Relaxed structures from a DFT study of these cases:
- the reaction In* + F* + Al(CH3)3(g) → In(CH3)* + AlF(CH3)2(g) at a top In atom (originally bonded to 3 O and 3 F) on fluorinated bixbyite In2O3(111), with 3.4 F per nm²
- the reaction In* + 3 F* + Al(CH3)3(g) → In vacancy + InF2(CH3)(g) + AlF(CH3)2(g) at a top In atom (originally bonded to 3 O and 3 F) on fluorinated bixbyite In2O3(111), with 3.4 F per nm²
- a top In atom (originally bonded to 3 O and 3 F) carrying 1 CH3 (the surface has 1 F fewer) on fluorinated bixbyite In2O3(111), with 3.4 F per nm²
- the reaction In* + 3 F* → In vacancy + InF3(g) at a top In atom (originally bonded to 3 O and 3 F) on fluorinated bixbyite In2O3(111), with 3.4 F per nm²
- gaseous InF2(CH3)
- the reaction In* + 3 F* + CH4(g) → In vacancy + InF2(CH3)(g) + HF(g) at a top In atom (originally bonded to 3 O and 3 F) on fluorinated bixbyite In2O3(111), with 3.4 F per nm²
- the reaction In(CH3)* + 2 F* → In vacancy + InF2(CH3)(g) at a top In atom (originally bonded to 3 O and 3 F) on fluorinated bixbyite In2O3(111), with 3.4 F per nm²
- the reaction In* + F* + CH4(g) → In(CH3)* + HF(g) at a top In atom (originally bonded to 3 O and 3 F) on fluorinated bixbyite In2O3(111), with 3.4 F per nm²

They can include metastable forms and reference structures, such as a clean host or a free molecule. Learned potentials proposed many of the starting structures, and made any amorphous part.

A slab (1 C, 11 F, 3 H, 48 In and 66 O atoms), relaxed in r2SCAN+rVV10 with the first 43 atoms held:
129
Lattice="14.3236 0 0 -7.1618 12.4046 0 0 0 27.5" pbc="T T F"
F 4.151 0.143 6.001
F 12.12 3.526 6
F 5.206 8.733 6
F -0.077 6.39 6.285
F 1.662 9.144 6.285
F -1.592 9.274 6.285
O 3.451 6.006 6.653
O -3.689 6.41 6.653
O 0.23 12.391 6.653
O 8.844 3.03 6.839
O 5.36 3.228 6.839
O 7.274 6.145 6.839
O 10.521 0.148 6.889
O 2.026 3.216 6.889
O 8.93 9.039 6.889
In -1.907 5.341 7.19
In 3.485 8.084 7.189
In -1.586 11.382 7.19
In 3.672 1.929 7.34
In 7.034 1.99 7.258
In 10.812 2.217 7.339
In 9.079 5.097 7.258
In 5.366 5.315 7.258
In 6.993 8.256 7.339
In -0.003 8.269 7.433
In 1.715 5.209 7.535
In -3.512 8.311 7.535
In 1.789 11.287 7.535
In 0.351 2.24 7.654
In -5.401 10.977 7.653
In 5.042 11.591 7.654
O 1.878 0.639 7.798
O 12.827 1.309 7.797
O 6.772 10.455 7.797
O -0.246 4.362 8.107
O 3.502 10.012 8.106
O -3.265 10.432 8.107
O 5.278 0.785 8.201
O 11.001 4.179 8.202
O 5.2 7.438 8.201
O -1.668 7.31 8.318
O 1.661 7.307 8.317
O -0.001 10.191 8.318
O 7.313 2.249 9.329
O 5.459 4.956 9.325
O 8.715 5.219 9.327
O 10.551 1.847 9.541
O 3.477 2.341 9.536
O 7.441 8.245 9.548
O 1.93 4.866 9.715
O -3.909 8.28 9.698
O 1.967 11.643 9.703
O 0.287 2.019 9.838
O -5.559 11.138 9.838
O 5.259 11.649 9.834
In 2.056 0.864 10.17
In 5.415 1.285 10.21
In 12.534 1.338 10.167
In 10.474 4.06 10.195
In 5.569 7.092 10.214
In 6.889 10.217 10.206
In 0.004 4.12 10.312
In -3.57 10.326 10.301
In 3.571 10.329 10.307
In 7.16 4.139 10.368
In 3.838 4.224 10.439
In 8.753 1.201 10.464
In 1.776 6.914 10.469
In 8.891 6.996 10.462
In -2.062 7.384 10.472
In 0.272 10.485 10.467
O -0.3 6.208 10.809
O 1.882 9.01 10.777
O -1.592 9.511 10.772
O -1.936 3.413 10.899
O -3.262 12.37 10.931
O 5.203 9.063 10.963
O 6.871 0.041 11.123
O 10.831 5.933 11.132
O 3.761 6.443 11.112
O 5.604 3.044 11.376
O 8.884 3.334 11.384
O 6.991 6.039 11.377
O 1.667 0.989 12.308
O 12.62 0.981 12.325
O 3.35 4.112 12.434
O 7.152 10.59 12.378
O 9.099 0.858 12.469
O 9.012 7.5 12.461
O -3.865 10.178 12.463
O 3.566 10.664 12.472
O 0.207 3.827 12.602
O 1.481 6.946 12.83
O -1.863 7.613 12.825
O 0.365 10.201 12.816
In 12.482 3.084 13.025
In -0.358 6.007 12.99
In 2.096 9.081 12.962
In -1.767 9.679 12.96
In 5.343 9.453 13.133
In -3.67 12.327 13.103
In 7.314 0.005 13.32
In 3.514 6.068 13.312
In 10.628 6.367 13.321
In -0.01 0.072 13.351
In 10.804 0.169 13.442
In 1.967 2.922 13.373
In 8.747 9.324 13.439
In 8.927 2.969 13.468
In 5.259 3.18 13.457
In 7.272 6.312 13.455
O -2.052 5.055 13.745
O 3.78 8.141 13.747
O -1.784 11.613 13.747
O 7.043 2.114 13.89
O 8.945 5.069 13.87
O 5.464 5.251 13.872
O 3.7 1.848 13.988
O 10.842 2.258 14.034
O 6.915 8.331 13.993
F -5.329 11.318 14.359
F 5.287 11.382 14.367
F 2.193 4.718 14.622
F -4.131 8.136 14.633
F 1.912 11.907 14.636
C 0.136 1.379 15.119
H -0.327 2.374 15.108
H 1.176 1.484 15.455
H -0.372 0.828 15.913

A slab (1 C, 11 F, 3 H, 48 In and 66 O atoms), relaxed in r2SCAN+rVV10 with the first 43 atoms held:
129
Lattice="14.3236 0 0 -7.1618 12.4046 0 0 0 27.5" pbc="T T F"
F 4.151 0.143 6.001
F 12.12 3.526 6
F 5.206 8.733 6
F -0.077 6.39 6.285
F 1.662 9.144 6.285
F -1.592 9.274 6.285
O 3.451 6.006 6.653
O -3.689 6.41 6.653
O 0.23 12.391 6.653
O 8.844 3.03 6.839
O 5.36 3.228 6.839
O 7.274 6.145 6.839
O 10.521 0.148 6.889
O 2.026 3.216 6.889
O 8.93 9.039 6.889
In -1.907 5.341 7.19
In 3.485 8.084 7.189
In -1.586 11.382 7.19
In 3.672 1.929 7.34
In 7.034 1.99 7.258
In 10.812 2.217 7.339
In 9.079 5.097 7.258
In 5.366 5.315 7.258
In 6.993 8.256 7.339
In -0.003 8.269 7.433
In 1.715 5.209 7.535
In -3.512 8.311 7.535
In 1.789 11.287 7.535
In 0.351 2.24 7.654
In -5.401 10.977 7.653
In 5.042 11.591 7.654
O 1.878 0.639 7.798
O 12.827 1.309 7.797
O 6.772 10.455 7.797
O -0.246 4.362 8.107
O 3.502 10.012 8.106
O -3.265 10.432 8.107
O 5.278 0.785 8.201
O 11.001 4.179 8.202
O 5.2 7.438 8.201
O -1.668 7.31 8.318
O 1.661 7.307 8.317
O -0.001 10.191 8.318
O 7.313 2.248 9.329
O 5.46 4.956 9.324
O 8.715 5.22 9.327
O 10.55 1.848 9.539
O 3.476 2.34 9.537
O 7.442 8.245 9.548
O 1.929 4.865 9.715
O -3.909 8.281 9.698
O 1.967 11.643 9.703
O 0.287 2.019 9.839
O -5.559 11.139 9.838
O 5.258 11.648 9.833
In 2.055 0.864 10.172
In 5.415 1.285 10.211
In 12.533 1.338 10.166
In 10.475 4.061 10.196
In 5.57 7.092 10.214
In 6.889 10.217 10.206
In 0.002 4.12 10.312
In -3.57 10.327 10.301
In 3.571 10.328 10.307
In 7.161 4.139 10.368
In 3.839 4.225 10.436
In 8.753 1.201 10.463
In 1.776 6.913 10.469
In 8.891 6.996 10.461
In -2.061 7.384 10.472
In 0.272 10.486 10.468
O -0.3 6.208 10.81
O 1.882 9.01 10.777
O -1.592 9.512 10.773
O -1.936 3.413 10.9
O -3.264 12.371 10.933
O 5.203 9.063 10.963
O 6.871 0.041 11.124
O 10.831 5.934 11.131
O 3.761 6.444 11.111
O 5.605 3.045 11.376
O 8.884 3.334 11.384
O 6.992 6.039 11.377
O 1.663 0.988 12.315
O 12.616 0.979 12.319
O 3.353 4.114 12.431
O 7.154 10.59 12.378
O 9.1 0.858 12.468
O 9.013 7.5 12.46
O -3.864 10.178 12.464
O 3.565 10.663 12.471
O 0.207 3.825 12.603
O 1.482 6.945 12.83
O -1.862 7.613 12.825
O 0.366 10.201 12.816
In 12.487 3.082 13.029
In -0.358 6.006 12.991
In 2.097 9.08 12.962
In -1.765 9.679 12.961
In 5.344 9.453 13.134
In -3.668 12.326 13.106
In 7.316 0.005 13.321
In 3.515 6.068 13.312
In 10.629 6.367 13.321
In -0.01 0.073 13.35
In 10.806 0.168 13.439
In 1.972 2.921 13.367
In 8.747 9.324 13.438
In 8.929 2.969 13.468
In 5.262 3.181 13.456
In 7.274 6.313 13.455
O -2.052 5.054 13.744
O 3.781 8.141 13.747
O -1.781 11.612 13.749
O 7.045 2.114 13.889
O 8.947 5.069 13.87
O 5.466 5.251 13.872
O 3.703 1.848 13.983
O 10.844 2.257 14.036
O 6.916 8.331 13.993
F -5.33 11.325 14.356
F 5.284 11.377 14.366
F 2.198 4.718 14.621
F -4.131 8.138 14.632
F 1.915 11.91 14.637
C -0.033 1.355 15.143
H 0.609 2.244 15.246
H 13.272 1.683 15.376
H 0.284 0.685 15.945

A slab (1 C, 11 F, 3 H, 48 In and 66 O atoms), relaxed in r2SCAN+rVV10 with the first 43 atoms held:
129
Lattice="14.3236 0 0 -7.1618 12.4046 0 0 0 27.5" pbc="T T F"
F 4.151 0.143 6.001
F 12.12 3.526 6
F 5.206 8.733 6
F -0.077 6.39 6.285
F 1.662 9.144 6.285
F -1.592 9.274 6.285
O 3.451 6.006 6.653
O -3.689 6.41 6.653
O 0.23 12.391 6.653
O 8.844 3.03 6.839
O 5.36 3.228 6.839
O 7.274 6.145 6.839
O 10.521 0.148 6.889
O 2.026 3.216 6.889
O 8.93 9.039 6.889
In -1.907 5.341 7.19
In 3.485 8.084 7.189
In -1.586 11.382 7.19
In 3.672 1.929 7.34
In 7.034 1.99 7.258
In 10.812 2.217 7.339
In 9.079 5.097 7.258
In 5.366 5.315 7.258
In 6.993 8.256 7.339
In -0.003 8.269 7.433
In 1.715 5.209 7.535
In -3.512 8.311 7.535
In 1.789 11.287 7.535
In 0.351 2.24 7.654
In -5.401 10.977 7.653
In 5.042 11.591 7.654
O 1.878 0.639 7.798
O 12.827 1.309 7.797
O 6.772 10.455 7.797
O -0.246 4.362 8.107
O 3.502 10.012 8.106
O -3.265 10.432 8.107
O 5.278 0.785 8.201
O 11.001 4.179 8.202
O 5.2 7.438 8.201
O -1.668 7.31 8.318
O 1.661 7.307 8.317
O -0.001 10.191 8.318
O 7.311 2.254 9.328
O 5.471 4.971 9.343
O 8.729 5.231 9.337
O 10.561 1.827 9.549
O 3.465 2.335 9.558
O 7.463 8.242 9.583
O 1.946 4.881 9.694
O -3.917 8.273 9.712
O 1.954 11.652 9.685
O 0.286 2.011 9.843
O -5.565 11.142 9.841
O 5.246 11.656 9.829
In 2.028 0.869 10.239
In 5.399 1.295 10.215
In 12.55 1.326 10.223
In 10.491 3.998 10.191
In 5.587 7.087 10.219
In 6.865 10.229 10.172
In -0.006 4.141 10.292
In -3.561 10.348 10.275
In 3.555 10.325 10.283
In 7.175 4.148 10.368
In -2.06 7.399 10.449
In 8.743 1.196 10.457
In 3.831 4.223 10.463
In 1.786 6.914 10.463
In 8.914 6.995 10.527
In 0.276 10.487 10.457
O 1.871 9.009 10.747
O -0.314 6.265 10.769
O -1.588 9.504 10.753
O 5.191 9.059 10.939
O -1.935 3.371 10.962
O -3.283 12.386 10.967
O 6.852 0.038 11.115
O 10.84 5.902 11.081
O 3.781 6.432 11.121
O 5.615 3.059 11.376
O 8.884 3.334 11.389
O 7.074 6.083 11.403
O 7.099 10.61 12.339
O 1.611 0.931 12.418
O 12.687 0.915 12.399
O 0.318 3.995 12.405
O -3.861 10.113 12.387
O 3.508 10.666 12.403
O 9.087 0.84 12.459
O 3.361 4.091 12.471
O 9.189 7.473 12.673
O 1.493 6.982 12.788
O 0.348 10.194 12.792
O -1.914 7.583 12.888
In 2.088 9.085 12.939
In -1.762 9.664 12.917
In -0.32 6.015 12.95
In -1.663 3.007 13.128
In 5.29 9.448 13.108
In -3.684 12.329 13.148
In 10.701 6.088 13.198
In 8.634 9.416 13.214
In 3.515 6.067 13.316
In 0.128 12.397 13.314
In 10.79 0.146 13.445
In 1.899 2.961 13.442
In -0.027 0.045 13.54
In 8.939 2.895 13.462
In 5.233 3.166 13.459
In 7.294 6.279 13.496
O 3.766 8.139 13.747
O -1.803 11.58 13.742
O -1.957 4.993 13.77
O 7.026 2.094 13.881
O 8.965 5.003 13.886
O 5.486 5.245 13.875
O 6.923 8.325 13.902
O 3.671 1.856 14.011
O 10.869 2.238 14
F 0.022 2.43 14.414
F -5.028 11.063 14.419
F 5.001 11.189 14.417
F 2.194 4.829 14.619
F 1.857 11.9 14.624
C 7.189 12.347 15.688
H 0.947 0.41 16.032
H 7.152 11.306 15.999
H 13.486 0.481 16.068

A molecule (1 C, 2 F, 3 H and 1 In atoms), relaxed in r2SCAN+rVV10:
7
pbc="F F F"
In -0.702 -0.136 0.734
F -0.679 -1.467 2.154
F -2.338 0.88 1.013
C 0.747 0.148 -0.79
H 1.662 0.517 -0.333
H 0.942 -0.808 -1.269
H 0.369 0.867 -1.51

A molecule (2 C, 4 F, 6 H and 2 In atoms), relaxed in r2SCAN+rVV10:
14
pbc="F F F"
In 0.82 -0.586 1.028
F -0.583 -1.192 -0.427
F 2.199 -0.178 -0.288
C 0.685 -1.443 2.956
H 1.492 -2.155 3.106
H 0.75 -0.65 3.697
H -0.277 -1.943 3.035
In -1.291 0.691 -1.124
F -0.252 1.196 0.664
F -3.094 0.617 -0.415
C -0.249 1.335 -2.85
H 0.801 1.113 -2.669
H -0.608 0.792 -3.72
H -0.393 2.402 -2.992

A molecule (2 C, 4 F, 6 H and 2 In atoms), relaxed in r2SCAN+rVV10:
14
pbc="F F F"
In -1.801 0.576 0.067
F -0.109 1.076 -1.112
F -3.185 0.485 -1.284
C -1.65 1.28 2.062
H -2.525 1.869 2.321
H -1.572 0.422 2.726
H -0.754 1.89 2.142
In 0.777 -0.809 -1.52
F -0.005 -1.22 -3.243
F -0.828 -1.289 -0.218
C 2.675 -1.042 -0.603
H 3.421 -0.482 -1.163
H 2.611 -0.661 0.413
H 2.945 -2.095 -0.587
